Relaxed surfaces of AuLi8Ag31F40 (P1)

Miller indices refer to the conventional cell with roughly a = 10.5 Å, b = 10.5 Å, c = 9.3 Å, alpha = 90.0°, beta = 90.0°, gamma = 90.0°. A slab's termination, or an adsorbate's site, needn't be the most stable one. Unless it was free, the lattice is the bulk crystal's, which may come from another functional.

A (001) slab (62 Ag, 2 Au, 80 F and 16 Li atoms), relaxed in r2SCAN with the first 80 atoms held:
160
Lattice="10.4962 0 0 0.1131 10.5605 0 0 0 30.9965" pbc="T T F"
F 5.281 0.024 11.852
F 8.584 0.233 11.948
Ag 9.067 3.34 11.942
F 4.552 3.43 11.939
Ag 2.018 3.88 11.932
F 10.52 5.269 11.891
Ag 8.567 6.633 11.932
Ag 1.55 7.159 11.936
F 0.289 1.93 12.039
F 6.138 7.053 11.951
F 10.363 8.6 12.038
F 2.056 10.302 11.952
Ag 3.401 1.466 12.131
Ag 6.648 1.969 12.114
F 7.143 4.467 12.089
F 3.466 6.012 12.053
Ag 4.018 8.541 12.133
Li 5.316 5.261 12.197
Ag 7.221 9.078 12.162
Li 0.121 10.546 12.204
Ag 2.036 9.082 14.126
Ag 8.612 1.463 14.206
Ag 1.427 1.963 14.218
F 1.895 4.572 14.222
F 5.277 5.295 14.175
Ag 9.221 8.533 14.203
F 5.147 8.646 14.17
F 0.132 10.531 14.21
F 5.609 1.946 14.268
F 8.658 5.908 14.262
F 3.326 0.364 14.357
F 9.87 3.349 14.394
F 0.714 7.127 14.389
F 7.371 10.242 14.377
Ag 3.843 3.368 14.478
Ag 7.234 3.892 14.541
Li 10.532 5.249 14.453
Ag 3.297 6.63 14.488
Ag 6.777 7.172 14.506
Li 5.387 10.55 14.486
F 10.499 5.209 16.455
F 5.411 10.523 16.483
Ag 3.394 1.406 16.555
F 0.764 1.789 16.584
Ag 6.764 1.864 16.569
F 7.13 5.201 16.565
F 3.339 5.376 16.581
F 5.27 7.339 16.638
Au 3.677 8.588 16.602
F 9.895 8.689 16.579
Ag 7.348 9.17 16.553
F 2.078 9.844 16.623
F 8.673 0.72 16.706
F 5.088 3.306 16.67
Ag 9.147 3.278 16.743
Ag 1.885 3.719 16.765
Li 5.233 5.235 16.81
Ag 8.705 6.767 16.78
Ag 1.383 7.115 16.777
Li 10.586 10.541 16.787
F 0.167 10.491 18.75
F 3.402 0.619 18.849
Ag 3.9 3.266 18.84
Ag 7.18 3.787 18.811
F 5.291 5.287 18.781
Ag 3.367 6.688 18.838
Ag 6.703 7.257 18.809
F 10.201 3.285 18.88
F 0.324 7.143 18.905
F 7.258 9.884 18.863
F 5.933 1.878 19.004
F 1.965 4.871 19.015
F 8.559 5.551 18.979
Ag 8.577 1.357 19.113
Ag 1.482 1.856 19.124
F 4.775 8.617 19.143
Ag 9.138 8.632 19.14
Ag 2.094 9.126 19.131
Li 5.379 10.518 19.132
Li 10.517 5.219 19.153
F 2.086 9.989 7.133
F 0.621 1.975 7.249
F 5.046 3.141 7.229
F 7.266 5.013 7.224
F 9.754 8.538 7.237
F 8.589 0.682 7.279
F 3.271 5.337 7.289
F 5.212 7.481 7.281
Au 3.619 8.69 7.266
Ag 3.446 1.412 7.416
Ag 6.794 1.876 7.394
Ag 1.9 3.702 7.449
Li 5.22 5.082 7.406
Ag 8.595 6.711 7.437
Ag 7.315 9.166 7.408
Li 10.43 0.095 7.49
Ag 9.106 3.369 7.506
F 10.531 5.265 7.529
Ag 1.41 7.132 7.518
F 5.454 10.529 7.509
F 5.304 5.261 9.36
F 0.153 10.511 9.387
Ag 3.41 6.707 9.5
Ag 6.68 7.239 9.514
Ag 3.862 3.328 9.568
Ag 7.171 3.79 9.599
F 3.329 0.559 9.663
F 10.175 3.272 9.679
Li 10.527 5.255 9.742
F 0.359 7.22 9.686
F 7.3 9.98 9.706
Ag 8.587 1.377 9.82
Ag 1.471 1.881 9.833
F 5.82 1.954 9.789
F 2 4.904 9.794
F 8.524 5.587 9.755
Ag 2.077 9.122 9.812
Li 5.367 10.52 9.793
F 4.804 8.588 9.912
Ag 9.121 8.631 9.855
F 8.574 0.232 21.2
F 4.664 3.347 21.163
Ag 9.057 3.309 21.174
Ag 2.03 3.847 21.189
Ag 8.557 6.621 21.173
Ag 1.56 7.149 21.151
F 6.012 7.087 21.196
F 2.047 10.252 21.205
Ag 3.367 1.432 21.348
F 0.298 1.913 21.282
F 7.184 4.585 21.271
F 3.438 5.855 21.254
F 10.334 8.565 21.288
Ag 6.652 1.952 21.368
Li 5.316 5.233 21.377
F 10.533 5.243 21.388
Ag 3.996 8.504 21.388
Ag 7.242 9.05 21.362
Li 0.12 10.518 21.445
F 5.375 10.541 21.367
Ag 1.392 1.923 23.449
F 5.297 5.239 23.447
Li 10.55 5.237 23.423
Ag 9.229 8.534 23.432
Ag 8.562 1.394 23.472
Ag 2.06 9.081 23.451
F 0.116 10.511 23.451
Li 5.368 10.531 23.501
F 5.625 2.017 23.645
Ag 3.819 3.296 23.582
Ag 7.264 3.851 23.605
F 1.984 4.566 23.633
Ag 3.338 6.615 23.587
Ag 6.798 7.175 23.609
F 4.997 8.469 23.634
F 3.243 0.335 23.657
F 9.836 3.244 23.694
F 8.623 5.894 23.654
F 0.804 7.212 23.683
F 7.373 10.147 23.655

A (1-10) slab (62 Ag, 2 Au, 80 F and 16 Li atoms), relaxed in r2SCAN with the first 64 atoms held:
160
Lattice="9.2553 0 0 -0.0197 14.8099 0 0 0 29.5359" pbc="T T F"
F 6.804 9.476 11.83
F 6.662 1.888 12.026
F 2.012 9.305 12.097
Ag 4.354 1.313 12.466
Ag 8.979 8.723 12.498
Ag 9.218 1.33 12.628
Ag 4.557 8.707 12.698
F 4.282 3.636 12.899
Li 2.284 3.669 12.9
Li 6.93 3.658 12.921
F 8.905 3.685 12.875
Li 2.242 11.092 12.948
F 8.935 11.112 12.946
F 4.244 11.089 12.997
Li 6.941 11.087 12.972
Ag 4.351 6 13.244
Ag 9.182 6.032 13.204
Ag 4.566 13.459 13.183
Ag 8.973 13.453 13.383
F 6.647 5.436 13.787
F 2.049 12.876 13.822
F 2.155 5.302 14.027
F 6.767 12.697 14.136
Ag 2.311 0.285 14.277
Ag 6.614 0.404 14.264
Ag 6.919 7.665 14.288
Ag 2.013 7.773 14.26
F 1.972 2.48 14.406
F 6.673 9.93 14.554
F 6.945 2.727 14.685
F 9.011 0.646 14.82
F 2.186 10.201 14.752
F 4.379 8.117 14.851
F 9.09 8.544 15.098
F 4.443 1.464 15.231
Ag 9.191 3.193 15.289
Ag 4.536 10.661 15.314
Ag 8.989 10.755 15.335
F 4.354 13.446 15.404
Au 4.404 3.472 15.492
F 9.007 5.824 15.453
F 4.424 5.489 15.751
F 9.135 12.907 15.916
Ag 6.933 4.969 16.24
Ag 1.928 4.972 16.319
Ag 2.333 12.437 16.25
Ag 6.603 12.405 16.356
F 2.009 7.339 16.661
F 6.549 7.293 16.657
Li 0.003 7.355 16.661
Li 4.586 7.38 16.68
Li -0.013 14.754 16.662
F 1.965 14.808 16.663
Li 4.599 14.8 16.733
F 6.57 14.799 16.652
Ag 6.645 2.338 17.041
Ag 2.003 9.738 16.971
Ag 2.294 2.339 17.139
Ag 6.91 9.694 17.063
F 4.504 9.169 17.445
F 9.116 1.776 17.455
F 9.002 8.878 17.858
Ag 8.997 3.938 18.017
Ag 4.365 11.323 18.005
F 1.927 11.357 6.926
F 6.358 3.422 7.296
F 2.155 3.393 7.389
Ag 4.268 3.41 7.465
F 7.462 10.794 7.629
F 8.725 1.456 7.814
Ag 8.956 3.544 7.807
F 4.538 9.051 7.773
Ag 0.41 10.306 7.956
Au 4.334 11.008 7.997
F 9.074 5.689 8.195
F 4.141 12.995 8.195
Ag 6.887 12.618 8.576
Ag 2.104 5.414 8.782
Ag 1.735 12.653 8.772
Ag 6.727 5.043 8.855
Li 4.911 7.587 8.907
F 4.371 5.846 8.987
Li 0.232 0.447 9.11
F 2.137 0.127 9.209
F 6.795 7.379 9.235
F 1.664 7.672 9.238
F 6.251 14.548 9.227
Li 8.968 7.379 9.313
Li 4.308 14.754 9.323
Ag 6.876 2.114 9.374
Ag 2.12 2.571 9.536
Ag 6.496 9.869 9.568
F 4.53 1.799 9.733
F 8.858 9.246 9.815
Ag 2.458 9.813 9.765
F 9.038 13.732 10.11
F 9.056 1.711 10.452
Ag 4.443 4.027 10.507
Ag 9.082 4.141 10.524
F 4.39 8.42 10.518
Ag 8.913 11.473 10.513
Ag 4.571 11.602 10.67
F 8.985 6.537 11.028
F 4.203 14.013 11.071
F 6.668 4.69 11.238
F 2.109 11.934 11.166
F 2.189 4.864 11.329
Ag 2.332 7.074 11.471
F 6.726 12.302 11.459
Ag 1.798 14.297 11.541
Ag 7.001 14.522 11.499
Ag 6.56 6.988 11.567
F 2.217 2.027 11.735
F 4.287 1.44 18.01
Ag 0.003 11.493 18.032
F 4.47 13.522 18.141
Ag 4.873 4.143 18.212
F 9.052 6.117 18.169
F 4.45 6.482 18.406
F 6.822 11.932 18.549
F 9.009 14.061 18.488
F 2.253 4.304 18.554
Ag 2.134 6.834 19.004
F 2.046 12.192 18.996
Ag 6.634 14.325 19.048
Ag 2.405 14.474 18.971
Ag 6.911 7.071 19.117
F 2.233 9.451 19.12
F 6.926 1.978 19.243
F 6.627 9.247 19.729
F 6.847 4.816 19.756
Ag 4.306 8.634 19.948
Ag 0.03 1.121 19.966
Ag 4.652 1.263 20.217
Ag 0.1 8.698 20.156
Li 6.934 11.058 20.245
F 0.059 3.602 20.314
F 8.812 10.945 20.288
F 4.246 3.599 20.387
F 4.378 11.084 20.355
Li 2.284 3.723 20.462
Li 7.449 3.2 20.576
Li 2.419 10.968 20.6
Ag 9.093 5.87 20.656
Ag 0.083 13.131 20.725
F 2.121 1.875 20.912
Ag 4.805 5.73 20.89
Ag 4.507 13.224 20.856
F 2.266 5.443 21.331
F 6.892 12.661 21.397
Ag 2.24 7.532 21.702
Ag 2.176 14.73 21.704
Ag 7.197 14.713 21.744
F 2.023 9.568 21.774
F 2.111 12.626 21.835
F 7.71 1.891 21.868
Ag 6.899 7.609 22.01
F 4.807 7.628 22.132
F 4.71 0.226 22.162
F 8.961 7.47 22.286

A (100) slab (62 Ag, 2 Au, 80 F and 16 Li atoms), relaxed in r2SCAN with the first 92 atoms held:
160
Lattice="9.2553 0 0 0.0015 10.4962 0 0 0 35.2232" pbc="T T F"
Ag 4.375 3.372 12.011
Ag 9.24 3.5 12.113
Ag 6.954 8.626 12.051
Ag 1.949 8.685 12.104
F 4.402 0.825 12.492
Ag 6.963 1.582 12.544
F 1.993 5.574 12.54
F 9.116 0.358 12.591
F 6.967 5.945 12.559
Ag 9.212 6.703 12.65
Au 4.426 7.044 12.594
Ag 2.026 1.5 12.653
F 4.464 5.45 13.843
Ag 6.635 4.017 13.92
Ag 2.333 3.943 14.014
Ag 9.018 9.171 14.032
F 6.733 10.396 14.033
F 9.033 4.583 14.137
Ag 4.604 9.337 14.066
F 2.216 10.007 14.059
Ag 4.607 2.016 14.414
Ag 6.666 7.353 14.489
Ag 9.014 2.154 14.558
Ag 2.316 7.424 14.556
F 9.137 7.255 15.179
F 2.09 2.063 15.278
F 6.808 2.161 15.626
F 4.411 7.382 15.806
Li 2.283 0.189 15.937
F 8.976 0.201 15.922
Li 0.028 5.405 15.929
F 2.006 5.443 15.891
F 6.611 5.429 15.89
Li 4.64 5.487 15.947
F 4.285 0.222 15.973
Li 6.982 0.203 15.958
F 4.395 3.59 15.98
F 6.847 8.755 16.306
F 2.054 8.826 16.614
F 9.176 3.578 16.724
Ag 2.374 3.486 17.294
Ag 9.021 8.703 17.311
Ag 6.644 3.54 17.39
Ag 4.599 8.835 17.463
F 2.227 0.851 17.837
F 9.029 6.169 17.761
Ag 2.312 6.877 17.818
F 6.714 0.519 17.892
Ag 4.577 1.574 17.904
Ag 9.03 1.655 17.851
F 4.504 5.632 17.876
Ag 6.674 6.82 17.912
Ag 9.206 4.073 19.222
F 2.105 5.112 19.241
Ag 2.055 9.294 19.224
Ag 4.406 3.956 19.318
F 6.841 4.787 19.299
Ag 6.962 9.238 19.32
F 9.132 10.432 19.261
F 4.422 9.956 19.393
Ag 2.044 2.109 19.723
Ag 9.224 7.32 19.725
Ag 6.951 2.143 19.819
Ag 4.394 7.326 19.775
F 4.545 2.047 20.461
F 6.689 7.318 20.558
F 2.197 7.395 20.822
F 9.043 2.138 20.958
Li 0.044 0.217 21.205
F 2.05 0.206 21.216
Li 4.627 0.247 21.2
F 6.59 0.17 21.247
Li 2.327 5.447 21.197
F 4.324 5.422 21.219
F 8.948 5.44 21.168
Li 6.973 5.454 21.219
F 9.049 8.778 21.45
F 2.218 3.463 21.504
F 6.705 3.575 21.854
F 4.466 8.755 21.898
Ag 4.396 3.485 22.572
Ag 6.976 8.739 22.611
Ag 0.006 3.613 22.673
Ag 1.97 8.798 22.665
F 4.423 0.938 23.053
Ag 6.984 1.696 23.105
F 2.015 5.687 23.101
F 6.988 6.059 23.12
F 9.137 0.471 23.152
Ag 2.047 1.613 23.214
Ag 9.233 6.816 23.21
Au 4.447 7.157 23.154
F 9.21 6.323 7.123
F 2.052 1.012 7.17
F 3.622 8.481 7.289
Ag 4.189 0.507 7.367
F 7.595 3.268 7.35
Ag 7.112 5.853 7.422
Ag 8.88 1.404 7.456
Ag 2.344 6.62 7.457
F 6.342 0.243 7.56
F 5.009 5.459 7.606
Ag 0.027 4.091 8.558
Ag 1.991 9.326 8.594
Ag 4.463 3.643 8.745
F 2.182 4.774 8.733
Ag 6.859 8.92 8.711
F 9.071 10.07 8.73
Ag 1.932 2.081 9.158
Ag 0.012 7.295 9.181
Ag 4.478 7.277 9.181
Ag 6.791 2.004 9.269
F 4.379 1.62 9.711
F 6.744 7.031 9.92
F 2.218 7.229 10.268
F 8.972 1.992 10.405
F 2.023 0.054 10.643
Li 9.25 0.078 10.636
Li 2.427 5.326 10.634
F 8.831 5.269 10.569
F 4.405 5.296 10.663
F 6.505 10.495 10.697
Li 4.614 0.135 10.82
Li 6.917 5.363 10.824
F 9.028 8.629 11.013
F 2.226 3.316 11.055
F 6.619 3.47 11.233
F 4.458 8.648 11.305
Ag 6.602 4.132 24.386
F 4.497 5.648 24.504
Ag 4.588 9.549 24.5
F 6.722 0.05 24.623
Ag 2.443 4.1 24.574
Ag 9 9.291 24.559
F 2.167 10.082 24.583
F 9.039 4.512 24.748
Ag 8.931 2.29 25.139
Ag 4.699 2.136 25.165
Ag 6.398 7.586 25.315
Ag 2.463 7.75 25.319
F 8.781 7.343 25.559
F 2.042 2.154 25.715
F 1.768 5.842 26.079
F 8.999 0.466 26.341
F 6.778 5.443 26.268
Li 9.161 5.661 26.265
Li 2.092 0.319 26.354
Li 7.101 0.226 26.477
F 4.018 0.29 26.529
F 4.182 3.775 26.63
Li 4.964 5.386 26.579
F 6.376 1.833 26.817
Ag 4.359 8.778 27.18
F 6.912 9.032 27.174
F 1.875 9.188 27.301
Ag 7.656 3.358 27.409
Ag 2.155 3.994 27.547
F 4.419 6.75 27.521
Ag 9.047 8.78 27.613
F 0.026 4.625 27.851
